Relaxed structures: Pm-3m FeCo(110) on Im-3m Fe(110)

3 cells of FeCo(110) on 6 of Fe(110), with [1-1-1] along [1-1-1]; the film is strained by +1.0% and +1.0% in the plane and −1.1% along its normal. The learned potential PET-MAD placed the film on the substrate, for up to three pairs of terminations. DFT then relaxed up to 6 Å on each side of the interface, with the rest of the substrate held and the rest of the film rigid, and the same atoms of each slab alone.

The interface (18 Co and 54 Fe atoms), relaxed in r2SCAN+rVV10:
72
Lattice="-4.9449 0 0 0 -6.9932 0 0 0 35.84" pbc="T T F"
Fe -4.121 -5.828 6.941
Fe -1.648 -5.828 6.941
Fe -2.472 -3.497 6.941
Fe 0 -3.497 6.941
Fe -3.297 -1.165 6.941
Fe -0.824 -1.165 6.941
Fe -3.297 -4.662 8.959
Fe -0.824 -4.662 8.959
Fe -4.121 -2.331 8.959
Fe -1.648 -2.331 8.959
Fe -2.472 0 8.959
Fe 0 0 8.959
Fe -4.121 -5.828 10.978
Fe -1.648 -5.828 10.978
Fe -2.472 -3.497 10.978
Fe 0 -3.497 10.978
Fe -3.297 -1.165 10.978
Fe -0.824 -1.165 10.978
Fe -3.297 -4.665 12.992
Fe -0.824 -4.664 12.993
Fe -4.116 -2.329 12.993
Fe -1.644 -2.327 12.992
Fe -4.944 0 12.992
Fe -2.471 0 12.992
Fe -4.12 -5.835 15.005
Fe -1.645 -5.827 15.008
Fe -4.94 -3.496 14.985
Fe -2.468 -3.496 14.99
Fe -3.291 -1.166 15.008
Fe -0.816 -1.157 15.005
Fe -0.863 -4.657 17.009
Fe -3.331 -4.648 16.989
Fe -4.054 -2.337 17.014
Fe -1.585 -2.342 16.994
Fe -0.003 -6.992 17.079
Fe -2.476 0 17.052
Fe -3.341 -5.841 19.115
Co -0.848 -5.839 19.126
Co -2.494 -3.496 19.07
Fe -0.019 -3.498 19.072
Co -4.157 -1.155 19.127
Fe -1.669 -1.151 19.12
Co -2.501 -6.992 21.107
Co -4.15 -4.66 21.094
Fe -1.679 -4.656 21.067
Fe -3.317 -2.337 21.069
Co -0.846 -2.334 21.094
Fe -0.028 0 21.093
Fe -3.323 -5.822 23.073
Co -0.851 -5.823 23.078
Co -2.496 -3.495 23.075
Fe -0.024 -3.494 23.068
Co -4.142 -1.165 23.078
Fe -1.67 -1.167 23.071
Co -2.496 -6.991 25.06
Fe -0.024 -6.991 25.06
Co -4.144 -4.66 25.06
Fe -1.672 -4.66 25.06
Fe -3.32 -2.329 25.06
Co -0.848 -2.329 25.06
Fe -3.32 -5.826 27.038
Co -0.848 -5.826 27.038
Co -2.496 -3.495 27.038
Fe -0.024 -3.495 27.038
Co -4.144 -1.163 27.038
Fe -1.672 -1.163 27.038
Co -2.496 -6.991 29.017
Fe -0.024 -6.991 29.017
Co -4.144 -4.66 29.017
Fe -1.672 -4.66 29.017
Fe -3.32 -2.329 29.017
Co -0.848 -2.329 29.017

The strained slab of Pm-3m FeCo(110) alone (18 Co and 18 Fe atoms), relaxed in r2SCAN+rVV10:
36
Lattice="-4.9449 0 0 0 -6.9932 0 0 0 23.04" pbc="T T F"
Fe -3.31 -5.823 6.559
Co -0.837 -5.822 6.628
Co -2.486 -3.491 6.628
Fe -0.014 -3.491 6.56
Co -4.135 -1.16 6.628
Fe -1.663 -1.159 6.559
Co -2.486 -6.988 8.543
Fe -0.013 -6.988 8.519
Co -4.134 -4.657 8.542
Fe -1.662 -4.657 8.518
Fe -3.311 -2.326 8.519
Co -0.838 -2.325 8.542
Fe -3.311 -5.823 10.523
Co -0.839 -5.822 10.53
Co -2.487 -3.492 10.53
Fe -0.014 -3.491 10.523
Co -4.135 -1.16 10.53
Fe -1.663 -1.161 10.523
Co -2.486 -6.988 12.509
Fe -0.014 -6.988 12.509
Co -4.135 -4.657 12.509
Fe -1.662 -4.657 12.509
Fe -3.311 -2.326 12.509
Co -0.838 -2.326 12.509
Fe -3.311 -5.822 14.488
Co -0.838 -5.822 14.488
Co -2.486 -3.491 14.488
Fe -0.014 -3.491 14.488
Co -4.135 -1.16 14.488
Fe -1.662 -1.16 14.488
Co -2.486 -6.988 16.467
Fe -0.014 -6.988 16.467
Co -4.135 -4.657 16.467
Fe -1.662 -4.657 16.467
Fe -3.311 -2.326 16.467
Co -0.838 -2.326 16.467
